Relaxed crystal structures

NbTcSi (P-62m), relaxed in r2SCAN:
{"group": "P-62m", "cell": {"a": 6.826, "c": 3.289}, "sites": [["Nb", "3g", 0.5976, 0, 0.5], ["Tc", "3f", 0.2577, 0, 0], ["Si", "2c", "1/3", "2/3", 0], ["Si", "1b", 0, 0, 0.5]]}

TiNbSi (I4/mmm), relaxed in r2SCAN:
{"group": "I4/mmm", "cell": {"a": 3.635, "c": 14.331}, "sites": [["Nb", "4e", 0, 0, 0.3199], ["Ti", "4c", 0, 0.5, 0], ["Si", "4e", 0, 0, 0.1344]]}

TiNbSi (P-62m), relaxed in r2SCAN:
{"group": "P-62m", "cell": {"a": 6.799, "c": 3.561}, "sites": [["Nb", "3g", 0.586, 0, 0.5], ["Ti", "3f", 0.253, 0, 0], ["Si", "2c", "1/3", "2/3", 0], ["Si", "1b", 0, 0, 0.5]]}

NbVSi (P-62m), relaxed in r2SCAN:
{"group": "P-62m", "cell": {"a": 6.717, "c": 3.424}, "sites": [["Nb", "3g", 0.5918, 0, 0.5], ["V", "3f", 0.2543, 0, 0], ["Si", "2c", "1/3", "2/3", 0], ["Si", "1b", 0, 0, 0.5]]}

NbVSi (Pnma), relaxed in r2SCAN:
{"group": "Pnma", "cell": {"a": 6.539, "b": 3.393, "c": 7.919}, "sites": [["Nb", "4c", 0.0466, 0.25, 0.6686], ["V", "4c", 0.129, 0.25, 0.0605], ["Si", "4c", 0.7526, 0.25, 0.138]]}
